Relaxed point defects in HfGe (Pnma)

Each is one defect in a periodic cell, named by the atoms that it adds and removes. Nearby atoms may have rearranged, and its site needn't be the most stable one. Unless it was free, the lattice is the bulk crystal's, which may come from another functional.

One interstitial P atom (Ge32Hf32P), relaxed in r2SCAN with the lattice free:
65
Lattice="-0.0165 0 -10.7079 -7.0269 -7.8626 5.3431 -7.0269 7.8627 5.3431" pbc="T T T"
Hf -2.299 0.968 -8.757
Ge -3.205 -2.974 -6.246
Ge -3.192 0.962 -6.189
Hf -1.291 -1.031 -6.065
Hf -5.814 -2.954 -4.628
Hf -5.745 0.971 -4.619
Hf -5.745 4.929 -4.619
Ge -3.87 -1.005 -4.508
Ge -3.843 2.95 -4.52
Ge -7.469 -4.913 -3.598
Ge -7.393 -0.958 -3.543
Ge -7.393 6.858 -3.543
Hf -9.326 -2.931 -3.414
Hf -9.29 1.017 -3.437
Hf -2.27 0.974 -3.413
Ge -7.31 2.95 -3.394
Hf -9.29 4.883 -3.437
Hf -5.142 -4.913 -1.989
Hf -4.79 -0.98 -1.951
Hf -4.748 2.95 -1.956
Ge -6.802 -6.972 -1.85
Ge -6.802 -2.853 -1.85
Ge -6.681 0.986 -1.822
Ge -6.681 4.914 -1.822
Ge -10.232 1.011 -0.903
Ge -3.169 0.964 -0.851
Hf -8.311 -4.913 -0.758
Ge -10.219 -2.925 -0.845
Ge -3.22 -2.903 -0.751
Hf -1.248 -1 -0.731
Hf -8.318 -0.932 -0.722
Hf -8.291 2.95 -0.696
Hf -5.773 -2.975 0.687
Hf -12.84 0.992 0.715
Hf -5.743 0.962 0.699
Ge -10.93 2.95 0.744
Hf -5.743 4.938 0.699
Ge -10.897 -0.958 0.836
Ge -3.84 2.95 0.807
Ge -3.856 -0.983 0.858
Ge -7.394 -4.913 1.805
Ge -7.333 -1.018 1.82
Ge -7.205 2.95 1.78
Ge -7.333 6.918 1.82
Hf -9.297 -2.937 1.93
Hf -9.217 0.942 1.868
Hf -9.217 4.958 1.868
P -9.786 2.95 3.245
Hf -4.817 -4.913 3.395
Hf -11.817 -0.982 3.392
Hf -4.764 -1.003 3.402
Hf -4.712 2.95 3.383
Ge -6.703 -6.875 3.518
Ge -6.703 -2.951 3.518
Ge -6.639 0.958 3.502
Ge -6.639 4.941 3.502
Ge -10.196 -2.927 4.492
Hf -8.313 -4.913 4.571
Hf -8.275 -0.962 4.612
Ge -10.247 0.94 4.592
Hf -7.956 2.95 4.773
Hf -12.8 1.012 6.031
Ge -10.883 -0.98 6.201
Ge -10.912 2.95 6.26
Hf -11.791 -0.96 8.745
